Relaxed structures: LiO2

Hydrostatic pressure was applied to LiO2. The atoms and the lattice relaxed at each pressure.

LiO2 (Pa-3), relaxed in r2SCAN (VASP):
{"group": "Pa-3", "cell": {"a": 4.771}, "sites": [["Li", "4a", 0, 0, 0], ["O", "8c", 0.0812, 0.5812, 0.9188]]}

LiO2 (Pa-3), relaxed in PBEsol (VASP):
{"group": "Pa-3", "cell": {"a": 4.777}, "sites": [["Li", "4a", 0, 0, 0], ["O", "8c", 0.081, 0.581, 0.919]]}

LiO2 (Pa-3), relaxed in r2SCAN-L (VASP):
{"group": "Pa-3", "cell": {"a": 4.767}, "sites": [["Li", "4a", 0, 0, 0], ["O", "8c", 0.0822, 0.5822, 0.9178]]}

LiO2 (Pa-3), relaxed in LDA (SIESTA):
{"group": "Pa-3", "cell": {"a": 4.673}, "sites": [["Li", "4a", 0, 0, 0], ["O", "8c", 0.0825, 0.5825, 0.9175]]}

LiO2 (Pa-3), at 2.5 GPa, relaxed in r2SCAN (VASP):
{"group": "Pa-3", "cell": {"a": 4.709}, "sites": [["Li", "4a", 0, 0, 0], ["O", "8c", 0.0821, 0.5821, 0.9179]]}

LiO2 (Pa-3), at 2.5 GPa, relaxed in PBEsol (VASP):
{"group": "Pa-3", "cell": {"a": 4.713}, "sites": [["Li", "4a", 0, 0, 0], ["O", "8c", 0.0819, 0.5819, 0.9181]]}

LiO2 (Pa-3), at 2.5 GPa, relaxed in LDA (SIESTA):
{"group": "Pa-3", "cell": {"a": 4.62}, "sites": [["Li", "4a", 0, 0, 0], ["O", "8c", 0.0833, 0.5833, 0.9167]]}

LiO2 (Pa-3), at 5 GPa, relaxed in r2SCAN (VASP):
{"group": "Pa-3", "cell": {"a": 4.658}, "sites": [["Li", "4a", 0, 0, 0], ["O", "8c", 0.0829, 0.5829, 0.9171]]}

LiO2 (Pa-3), at 5 GPa, relaxed in PBEsol (VASP):
{"group": "Pa-3", "cell": {"a": 4.66}, "sites": [["Li", "4a", 0, 0, 0], ["O", "8c", 0.0828, 0.5828, 0.9172]]}

LiO2 (Pa-3), at 5 GPa, relaxed in LDA (SIESTA):
{"group": "Pa-3", "cell": {"a": 4.574}, "sites": [["Li", "4a", 0, 0, 0], ["O", "8c", 0.084, 0.584, 0.916]]}

LiO2 (Pa-3), at 10 GPa, relaxed in r2SCAN (VASP):
{"group": "Pa-3", "cell": {"a": 4.571}, "sites": [["Li", "4a", 0, 0, 0], ["O", "8c", 0.0843, 0.5843, 0.9157]]}

LiO2 (Pa-3), at 10 GPa, relaxed in PBEsol (VASP):
{"group": "Pa-3", "cell": {"a": 4.573}, "sites": [["Li", "4a", 0, 0, 0], ["O", "8c", 0.0841, 0.5841, 0.9159]]}

LiO2 (Pa-3), at 10 GPa, relaxed in LDA (SIESTA):
{"group": "Pa-3", "cell": {"a": 4.5}, "sites": [["Li", "4a", 0, 0, 0], ["O", "8c", 0.0852, 0.5852, 0.9148]]}
